Relaxed structures from a DFT study of these cases:
- SiH2I2 adsorbed on Si(100)-(2×1), with one H on each dimer atom
- the reaction Si-H* + SiH2I2 → Si-I* + SiH3I on Si(100)-(2×1), with one H on each dimer atom
- the reaction Si-H* + SiH2I2 → Si-SiH2I* + HI on Si(100)-(2×1), with one H on each dimer atom
- the reaction SiH2I2 → SiH2I* + I* (opening one of the surface's Si-Si bonds) on Si(100)-(2×1), with one H on each dimer atom

They can include metastable forms and reference structures, such as a clean host or a free molecule. Learned potentials proposed many of the starting structures, and made any amorphous part.

A slab (26 H, 2 I and 57 Si atoms), relaxed in r2SCAN+rVV10 with the first 32 atoms held:
85
Lattice="10.8715 0 0 0 10.8715 0 0 0 30" pbc="T T F"
H 0.806 0.806 6.006
H 6.239 0.804 6
H 1.912 1.912 6.006
H 7.35 1.914 6
H 3.524 3.524 6.006
H 8.957 3.522 6
H 4.63 4.63 6.006
H 10.068 4.632 6
H 0.804 6.239 6
H 6.242 6.242 6.006
H 7.348 7.348 6.006
H 1.914 7.35 6
H 3.522 8.957 6
H 8.959 8.959 6.006
H 4.632 10.068 6
H 10.066 10.066 6.006
Si 0 0 6.928
Si 5.436 0 6.928
Si 2.718 2.718 6.928
Si 8.154 2.718 6.928
Si 0 5.436 6.928
Si 5.436 5.436 6.928
Si 2.718 8.154 6.928
Si 8.154 8.154 6.928
Si 4.077 1.359 8.287
Si 9.513 1.359 8.287
Si 1.359 4.077 8.287
Si 6.795 4.077 8.287
Si 4.077 6.795 8.287
Si 9.513 6.795 8.287
Si 1.359 9.513 8.287
Si 6.795 9.513 8.287
Si 8.133 0.022 9.645
Si 5.46 2.694 9.643
Si 10.847 2.743 9.645
Si 8.177 5.412 9.644
Si 2.695 5.459 9.643
Si 0.023 8.129 9.644
Si 5.414 8.176 9.644
Si 2.738 10.85 9.645
Si 1.355 1.36 10.92
Si 4.078 4.077 10.92
Si 6.797 6.792 10.919
Si 9.512 9.513 10.92
Si 6.799 1.362 11.086
Si 9.511 4.076 11.088
Si 1.356 6.792 11.084
Si 4.077 9.514 11.081
Si 10.868 0.003 12.238
Si 2.715 2.722 12.236
Si 5.441 5.432 12.237
Si 8.157 8.149 12.237
Si 5.438 0.002 12.479
Si 8.155 2.719 12.495
Si 10.87 5.434 12.493
Si 2.716 8.152 12.48
Si 9.591 1.284 13.74
Si 4.003 1.434 13.719
Si 1.432 4 13.739
Si 6.719 4.152 13.739
Si 4.153 6.722 13.719
Si 9.439 6.87 13.74
Si 6.871 9.437 13.721
Si 1.284 9.587 13.721
Si 2.221 0.499 14.939
Si 4.92 3.223 14.947
Si 3.23 4.933 14.941
Si 7.636 5.953 14.947
Si 5.936 7.654 14.942
Si 10.367 8.669 14.946
Si 8.657 10.36 14.943
Si 0.521 2.197 14.952
H 2.601 0.119 16.333
H 5.267 2.844 16.346
H 2.884 5.32 16.342
H 5.558 8.031 16.336
H 10.748 8.326 16.346
H 8.268 10.707 16.342
H 0.168 2.548 16.355
H 7.989 5.596 16.352
I 8.174 2.561 18.012
I 0.156 5.42 18.011
H 7.943 5.644 18.94
Si 8.985 4.605 19.065
H 9.284 4.306 20.478

A slab (26 H, 2 I and 57 Si atoms), relaxed in r2SCAN+rVV10 with the first 32 atoms held:
85
Lattice="10.8715 0 0 0 10.8715 0 0 0 30" pbc="T T F"
H 0.806 0.806 6.006
H 6.239 0.804 6
H 1.912 1.912 6.006
H 7.35 1.914 6
H 3.524 3.524 6.006
H 8.957 3.522 6
H 4.63 4.63 6.006
H 10.068 4.632 6
H 0.804 6.239 6
H 6.242 6.242 6.006
H 7.348 7.348 6.006
H 1.914 7.35 6
H 3.522 8.957 6
H 8.959 8.959 6.006
H 4.632 10.068 6
H 10.066 10.066 6.006
Si 0 0 6.928
Si 5.436 0 6.928
Si 2.718 2.718 6.928
Si 8.154 2.718 6.928
Si 0 5.436 6.928
Si 5.436 5.436 6.928
Si 2.718 8.154 6.928
Si 8.154 8.154 6.928
Si 4.077 1.359 8.287
Si 9.513 1.359 8.287
Si 1.359 4.077 8.287
Si 6.795 4.077 8.287
Si 4.077 6.795 8.287
Si 9.513 6.795 8.287
Si 1.359 9.513 8.287
Si 6.795 9.513 8.287
Si 8.132 0.023 9.643
Si 5.46 2.696 9.642
Si 10.849 2.742 9.646
Si 8.178 5.412 9.645
Si 2.693 5.459 9.643
Si 0.023 8.13 9.643
Si 5.414 8.177 9.644
Si 2.74 10.85 9.644
Si 1.359 1.361 10.921
Si 4.075 4.076 10.915
Si 6.797 6.794 10.919
Si 9.513 9.511 10.917
Si 6.8 1.364 11.081
Si 9.515 4.079 11.089
Si 1.353 6.79 11.084
Si 4.075 9.513 11.082
Si 10.87 -0.001 12.232
Si 2.719 2.721 12.237
Si 5.433 5.435 12.229
Si 8.158 8.151 12.236
Si 5.44 0.005 12.474
Si 8.158 2.721 12.49
Si 10.87 5.434 12.498
Si 2.711 8.149 12.476
Si 9.592 1.281 13.731
Si 4.01 1.435 13.719
Si 1.438 3.999 13.738
Si 6.715 4.156 13.725
Si 4.143 6.717 13.715
Si 9.437 6.874 13.743
Si 6.872 9.445 13.713
Si 1.279 9.581 13.718
Si 2.23 0.487 14.93
Si 0.533 2.183 14.935
Si 4.931 3.224 14.946
Si 7.613 5.969 14.929
Si 5.92 7.669 14.925
Si 8.654 10.367 14.946
Si 3.23 4.93 14.951
Si 10.363 8.67 14.955
H 2.602 0.113 16.327
H 0.205 2.516 16.348
H 5.316 2.844 16.34
H 2.869 5.315 16.347
H 7.933 5.63 16.345
H 5.549 8.04 16.323
H 8.259 10.745 16.335
H 10.748 8.309 16.351
H 8.618 3.125 16.479
Si 8.822 3.504 17.894
I 10.6 5.176 18.032
H 7.599 4.077 18.488
I 9.412 1.491 19.138

A slab (26 H, 2 I and 57 Si atoms), relaxed in r2SCAN+rVV10 with the first 32 atoms held:
85
Lattice="10.8715 0 0 0 10.8715 0 0 0 30" pbc="T T F"
H 0.806 0.806 6.006
H 6.239 0.804 6
H 1.912 1.912 6.006
H 7.35 1.914 6
H 3.524 3.524 6.006
H 8.957 3.522 6
H 4.63 4.63 6.006
H 10.068 4.632 6
H 0.804 6.239 6
H 6.242 6.242 6.006
H 7.348 7.348 6.006
H 1.914 7.35 6
H 3.522 8.957 6
H 8.959 8.959 6.006
H 4.632 10.068 6
H 10.066 10.066 6.006
Si 0 0 6.928
Si 5.436 0 6.928
Si 2.718 2.718 6.928
Si 8.154 2.718 6.928
Si 0 5.436 6.928
Si 5.436 5.436 6.928
Si 2.718 8.154 6.928
Si 8.154 8.154 6.928
Si 4.077 1.359 8.287
Si 9.513 1.359 8.287
Si 1.359 4.077 8.287
Si 6.795 4.077 8.287
Si 4.077 6.795 8.287
Si 9.513 6.795 8.287
Si 1.359 9.513 8.287
Si 6.795 9.513 8.287
Si 8.131 0.022 9.644
Si 5.458 2.696 9.644
Si 10.849 2.743 9.643
Si 8.178 5.414 9.642
Si 2.694 5.459 9.645
Si 0.024 8.129 9.645
Si 5.413 8.176 9.643
Si 2.74 10.848 9.642
Si 1.36 1.361 10.915
Si 4.075 4.077 10.921
Si 6.797 6.795 10.916
Si 9.513 9.51 10.919
Si 6.795 1.361 11.082
Si 9.518 4.084 11.083
Si 1.357 6.793 11.089
Si 4.072 9.508 11.081
Si 0.001 0.003 12.228
Si 2.714 2.717 12.237
Si 5.437 5.438 12.231
Si 8.156 8.149 12.237
Si 8.158 2.725 12.475
Si 0.002 5.437 12.499
Si 2.715 8.15 12.49
Si 5.431 10.868 12.474
Si 9.591 1.293 13.714
Si 4.001 1.426 13.719
Si 1.437 3.998 13.74
Si 6.726 4.157 13.717
Si 4.155 6.716 13.73
Si 9.433 6.87 13.745
Si 6.862 9.436 13.713
Si 1.28 9.593 13.724
Si 2.212 0.504 14.946
Si 4.95 3.206 14.929
Si 3.254 4.902 14.934
Si 5.939 7.654 14.946
Si 10.338 8.695 14.929
Si 8.638 10.388 14.923
Si 0.506 2.204 14.951
Si 7.636 5.945 14.955
H 2.591 0.119 16.339
H 0.12 2.563 16.347
H 5.324 2.835 16.326
H 2.925 5.232 16.347
H 5.561 8.046 16.335
H 10.677 8.38 16.347
H 8.268 10.76 16.321
H 7.994 5.558 16.351
H 2.307 7.694 16.487
Si 1.915 7.471 17.895
I 0.244 5.688 17.994
H 1.333 8.684 18.502
I 3.919 6.868 19.147

A slab (26 H, 2 I and 57 Si atoms), relaxed in r2SCAN+rVV10 with the first 32 atoms held:
85
Lattice="10.8715 0 0 0 10.8715 0 0 0 30" pbc="T T F"
H 0.806 0.806 6.006
H 6.239 0.804 6
H 1.912 1.912 6.006
H 7.35 1.914 6
H 3.524 3.524 6.006
H 8.957 3.522 6
H 4.63 4.63 6.006
H 10.068 4.632 6
H 0.804 6.239 6
H 6.242 6.242 6.006
H 7.348 7.348 6.006
H 1.914 7.35 6
H 3.522 8.957 6
H 8.959 8.959 6.006
H 4.632 10.068 6
H 10.066 10.066 6.006
Si 0 0 6.928
Si 5.436 0 6.928
Si 2.718 2.718 6.928
Si 8.154 2.718 6.928
Si 0 5.436 6.928
Si 5.436 5.436 6.928
Si 2.718 8.154 6.928
Si 8.154 8.154 6.928
Si 4.077 1.359 8.287
Si 9.513 1.359 8.287
Si 1.359 4.077 8.287
Si 6.795 4.077 8.287
Si 4.077 6.795 8.287
Si 9.513 6.795 8.287
Si 1.359 9.513 8.287
Si 6.795 9.513 8.287
Si 8.13 0.025 9.643
Si 5.459 2.695 9.644
Si 10.847 2.742 9.643
Si 8.177 5.413 9.644
Si 2.696 5.459 9.644
Si 0.024 8.13 9.644
Si 5.413 8.176 9.644
Si 2.742 10.848 9.643
Si 1.357 1.359 10.914
Si 4.078 4.078 10.92
Si 6.794 6.794 10.92
Si 9.513 9.514 10.915
Si 6.795 1.361 11.086
Si 9.511 4.076 11.085
Si 1.36 6.795 11.084
Si 4.078 9.512 11.084
Si 0.001 -0.001 12.232
Si 2.713 2.719 12.229
Si 5.438 5.434 12.24
Si 8.152 8.158 12.23
Si 5.437 -0.001 12.483
Si 8.154 2.718 12.491
Si 0 5.435 12.482
Si 2.719 8.154 12.486
Si 9.592 1.28 13.726
Si 3.994 1.432 13.714
Si 1.432 3.999 13.725
Si 6.72 4.152 13.739
Si 4.154 6.719 13.729
Si 9.439 6.877 13.715
Si 6.873 9.439 13.727
Si 1.283 9.589 13.725
Si 2.212 0.506 14.944
Si 0.509 2.207 14.945
Si 4.913 3.222 14.933
Si 3.219 4.931 14.945
Si 7.652 5.956 14.937
Si 5.943 7.652 14.947
Si 10.367 8.659 14.943
Si 8.666 10.363 14.945
H 2.597 0.131 16.337
H 0.132 2.582 16.34
H 5.254 2.814 16.329
H 2.845 5.302 16.342
H 8.061 5.609 16.332
H 5.57 8.025 16.344
H 10.742 8.275 16.336
H 8.294 10.738 16.34
H 8.052 2.775 16.501
Si 7.669 3.13 17.886
H 6.652 4.197 17.93
I 6.731 1.149 18.956
I 9.657 3.937 19.045

A slab (26 H, 2 I and 57 Si atoms), relaxed in r2SCAN+rVV10 with the first 32 atoms held:
85
Lattice="10.8715 0 0 0 10.8715 0 0 0 30" pbc="T T F"
H 0.806 0.806 6.006
H 6.239 0.804 6
H 1.912 1.912 6.006
H 7.35 1.914 6
H 3.524 3.524 6.006
H 8.957 3.522 6
H 4.63 4.63 6.006
H 10.068 4.632 6
H 0.804 6.239 6
H 6.242 6.242 6.006
H 7.348 7.348 6.006
H 1.914 7.35 6
H 3.522 8.957 6
H 8.959 8.959 6.006
H 4.632 10.068 6
H 10.066 10.066 6.006
Si 0 0 6.928
Si 5.436 0 6.928
Si 2.718 2.718 6.928
Si 8.154 2.718 6.928
Si 0 5.436 6.928
Si 5.436 5.436 6.928
Si 2.718 8.154 6.928
Si 8.154 8.154 6.928
Si 4.077 1.359 8.287
Si 9.513 1.359 8.287
Si 1.359 4.077 8.287
Si 6.795 4.077 8.287
Si 4.077 6.795 8.287
Si 9.513 6.795 8.287
Si 1.359 9.513 8.287
Si 6.795 9.513 8.287
Si 8.132 0.022 9.644
Si 5.457 2.697 9.644
Si 10.849 2.741 9.644
Si 8.178 5.413 9.644
Si 2.694 5.46 9.644
Si 0.025 8.129 9.644
Si 5.413 8.176 9.644
Si 2.741 10.848 9.644
Si 1.36 1.359 10.918
Si 4.075 4.079 10.92
Si 6.795 6.794 10.918
Si 9.515 9.511 10.918
Si 6.794 1.359 11.081
Si 9.516 4.079 11.084
Si 1.36 6.795 11.088
Si 4.074 9.509 11.084
Si 2.715 2.72 12.235
Si 5.433 5.44 12.236
Si 8.157 8.151 12.232
Si 0.004 10.869 12.234
Si 8.155 2.72 12.479
Si 0.002 5.437 12.492
Si 2.717 8.152 12.493
Si 5.433 10.87 12.479
Si 9.588 1.284 13.717
Si 4.001 1.434 13.719
Si 1.437 4.003 13.735
Si 6.72 4.153 13.719
Si 4.151 6.717 13.738
Si 9.436 6.869 13.733
Si 6.871 9.438 13.715
Si 1.284 9.59 13.735
Si 2.212 0.514 14.945
Si 0.504 2.207 14.939
Si 4.938 3.216 14.936
Si 3.238 4.915 14.95
Si 7.642 5.94 14.944
Si 5.95 7.649 14.939
Si 10.354 8.671 14.941
Si 8.652 10.373 14.935
H 2.59 0.159 16.344
H 0.117 2.561 16.338
H 5.317 2.836 16.33
H 7.998 5.562 16.342
H 5.602 8.039 16.338
H 10.712 8.309 16.343
H 8.271 10.752 16.329
H 2.884 5.266 16.352
I 2.877 8.142 17.991
I 0.028 5.291 18.055
H 10.65 8.408 18.859
Si 0.816 7.375 19.043
H 1.093 7.134 20.472

A slab (26 H, 2 I and 57 Si atoms), relaxed in r2SCAN+rVV10 with the first 32 atoms held:
85
Lattice="10.8715 0 0 0 10.8715 0 0 0 30" pbc="T T F"
H 0.806 0.806 6.006
H 6.239 0.804 6
H 1.912 1.912 6.006
H 7.35 1.914 6
H 3.524 3.524 6.006
H 8.957 3.522 6
H 4.63 4.63 6.006
H 10.068 4.632 6
H 0.804 6.239 6
H 6.242 6.242 6.006
H 7.348 7.348 6.006
H 1.914 7.35 6
H 3.522 8.957 6
H 8.959 8.959 6.006
H 4.632 10.068 6
H 10.066 10.066 6.006
Si 0 0 6.928
Si 5.436 0 6.928
Si 2.718 2.718 6.928
Si 8.154 2.718 6.928
Si 0 5.436 6.928
Si 5.436 5.436 6.928
Si 2.718 8.154 6.928
Si 8.154 8.154 6.928
Si 4.077 1.359 8.287
Si 9.513 1.359 8.287
Si 1.359 4.077 8.287
Si 6.795 4.077 8.287
Si 4.077 6.795 8.287
Si 9.513 6.795 8.287
Si 1.359 9.513 8.287
Si 6.795 9.513 8.287
Si 8.132 0.023 9.643
Si 5.46 2.695 9.642
Si 10.849 2.742 9.646
Si 8.178 5.412 9.645
Si 2.693 5.459 9.642
Si 0.023 8.129 9.643
Si 5.414 8.177 9.644
Si 2.74 10.85 9.644
Si 1.36 1.361 10.921
Si 4.075 4.076 10.915
Si 6.797 6.795 10.919
Si 9.513 9.511 10.916
Si 6.8 1.364 11.081
Si 9.515 4.079 11.088
Si 1.353 6.789 11.083
Si 4.076 9.513 11.082
Si 10.87 -0.001 12.232
Si 2.719 2.722 12.237
Si 5.433 5.435 12.229
Si 8.158 8.152 12.236
Si 5.44 0.005 12.474
Si 8.158 2.72 12.49
Si -0.001 5.434 12.497
Si 2.711 8.149 12.476
Si 9.593 1.281 13.731
Si 4.01 1.436 13.719
Si 1.437 3.998 13.74
Si 6.715 4.155 13.725
Si 4.143 6.717 13.715
Si 9.438 6.874 13.741
Si 6.872 9.445 13.714
Si 1.28 9.582 13.717
Si 2.231 0.487 14.929
Si 0.533 2.182 14.937
Si 4.931 3.225 14.947
Si 7.614 5.969 14.926
Si 5.92 7.668 14.925
Si 8.655 10.367 14.946
Si 3.23 4.931 14.951
Si 10.364 8.669 14.954
H 2.606 0.111 16.324
H 5.315 2.845 16.34
H 2.869 5.317 16.347
H 7.935 5.633 16.344
H 5.551 8.034 16.325
H 10.749 8.306 16.349
H 8.264 10.745 16.336
H 0.202 2.514 16.351
H 8.61 3.122 16.471
Si 8.789 3.519 17.885
I 10.586 5.171 18.038
H 7.561 4.115 18.444
I 9.331 1.518 19.167

A molecule (3 H, 1 I and 1 Si atoms), relaxed in r2SCAN+rVV10:
5
pbc="F F F"
H -0.66 0.969 -1.023
Si -0.151 0.12 0.074
H -1.227 -0.745 0.599
H 0.408 0.959 1.156
I 1.63 -1.302 -0.805

A slab (25 H, 1 I and 57 Si atoms), relaxed in r2SCAN+rVV10 with the first 32 atoms held:
83
Lattice="10.8715 0 0 0 10.8715 0 0 0 30" pbc="T T F"
H 0.806 0.806 6.006
H 6.239 0.804 6
H 1.912 1.912 6.006
H 7.35 1.914 6
H 3.524 3.524 6.006
H 8.957 3.522 6
H 4.63 4.63 6.006
H 10.068 4.632 6
H 0.804 6.239 6
H 6.242 6.242 6.006
H 7.348 7.348 6.006
H 1.914 7.35 6
H 3.522 8.957 6
H 8.959 8.959 6.006
H 4.632 10.068 6
H 10.066 10.066 6.006
Si 0 0 6.928
Si 5.436 0 6.928
Si 2.718 2.718 6.928
Si 8.154 2.718 6.928
Si 0 5.436 6.928
Si 5.436 5.436 6.928
Si 2.718 8.154 6.928
Si 8.154 8.154 6.928
Si 4.077 1.359 8.287
Si 9.513 1.359 8.287
Si 1.359 4.077 8.287
Si 6.795 4.077 8.287
Si 4.077 6.795 8.287
Si 9.513 6.795 8.287
Si 1.359 9.513 8.287
Si 6.795 9.513 8.287
Si 8.134 0.021 9.645
Si 5.463 2.694 9.639
Si 10.847 2.742 9.646
Si 8.176 5.412 9.645
Si 2.692 5.46 9.64
Si 0.022 8.131 9.642
Si 5.415 8.176 9.644
Si 2.739 10.849 9.644
Si 1.354 1.356 10.919
Si 4.077 4.076 10.907
Si 6.797 6.793 10.921
Si 9.514 9.512 10.922
Si 6.804 1.366 11.083
Si 9.509 4.075 11.088
Si 1.352 6.792 11.081
Si 4.079 9.514 11.081
Si 10.866 0.005 12.243
Si 2.722 2.719 12.221
Si 5.431 5.432 12.228
Si 8.16 8.147 12.241
Si 5.445 0.007 12.471
Si 8.158 2.719 12.502
Si 10.868 5.431 12.49
Si 2.711 8.151 12.473
Si 4.01 1.436 13.708
Si 1.442 3.997 13.716
Si 6.702 4.151 13.727
Si 4.142 6.718 13.711
Si 9.443 6.868 13.748
Si 6.882 9.451 13.715
Si 1.283 9.582 13.719
Si 9.598 1.287 13.754
Si 2.236 0.491 14.926
Si 0.549 2.197 14.942
Si 4.912 3.225 14.948
Si 3.219 4.933 14.94
Si 7.615 5.958 14.936
Si 5.925 7.672 14.911
Si 10.372 8.665 14.956
Si 8.663 10.363 14.958
H 2.618 0.117 16.32
H 5.268 2.845 16.344
H 2.835 5.314 16.332
H 5.557 8.04 16.311
H 10.76 8.295 16.349
H 0.249 2.567 16.35
H 8.273 10.72 16.354
Si 7.744 5.467 17.216
I 8.384 3.13 17.65
H 6.384 5.622 17.792
H 8.68 6.342 17.968

A slab (25 H, 1 I and 57 Si atoms), relaxed in r2SCAN+rVV10 with the first 32 atoms held:
83
Lattice="10.8715 0 0 0 10.8715 0 0 0 30" pbc="T T F"
H 0.806 0.806 6.006
H 6.239 0.804 6
H 1.912 1.912 6.006
H 7.35 1.914 6
H 3.524 3.524 6.006
H 8.957 3.522 6
H 4.63 4.63 6.006
H 10.068 4.632 6
H 0.804 6.239 6
H 6.242 6.242 6.006
H 7.348 7.348 6.006
H 1.914 7.35 6
H 3.522 8.957 6
H 8.959 8.959 6.006
H 4.632 10.068 6
H 10.066 10.066 6.006
Si 0 0 6.928
Si 5.436 0 6.928
Si 2.718 2.718 6.928
Si 8.154 2.718 6.928
Si 0 5.436 6.928
Si 5.436 5.436 6.928
Si 2.718 8.154 6.928
Si 8.154 8.154 6.928
Si 4.077 1.359 8.287
Si 9.513 1.359 8.287
Si 1.359 4.077 8.287
Si 6.795 4.077 8.287
Si 4.077 6.795 8.287
Si 9.513 6.795 8.287
Si 1.359 9.513 8.287
Si 6.795 9.513 8.287
Si 8.133 0.024 9.645
Si 5.463 2.694 9.643
Si 10.846 2.742 9.645
Si 8.175 5.412 9.645
Si 2.696 5.459 9.642
Si 0.023 8.131 9.644
Si 5.414 8.176 9.645
Si 2.739 10.849 9.644
Si 1.353 1.356 10.919
Si 4.081 4.078 10.917
Si 6.795 6.792 10.922
Si 9.514 9.517 10.921
Si 6.802 1.363 11.089
Si 9.506 4.072 11.088
Si 1.357 6.793 11.082
Si 4.079 9.514 11.083
Si 10.867 0.005 12.246
Si 2.718 2.719 12.223
Si 5.441 5.43 12.243
Si 8.154 8.153 12.234
Si 5.442 0.002 12.48
Si 8.157 2.716 12.508
Si 10.868 5.43 12.483
Si 2.718 8.152 12.48
Si 4.003 1.434 13.71
Si 1.435 3.997 13.717
Si 6.709 4.145 13.749
Si 4.15 6.719 13.724
Si 9.438 6.869 13.726
Si 6.878 9.44 13.727
Si 1.285 9.584 13.724
Si 9.595 1.285 13.759
Si 2.229 0.497 14.935
Si 3.212 4.934 14.939
Si 5.938 7.656 14.94
Si 10.37 8.657 14.947
Si 0.539 2.203 14.951
Si 4.9 3.223 14.951
Si 7.64 5.948 14.953
Si 8.665 10.356 14.96
H 2.613 0.123 16.329
H 2.83 5.31 16.333
H 5.568 8.027 16.338
H 10.754 8.283 16.341
H 0.226 2.583 16.355
H 5.218 2.838 16.353
H 8.28 10.702 16.36
Si 8.231 5.457 17.17
H 9.604 5.924 17.49
I 8.204 3.028 17.588
H 7.289 6.062 18.143
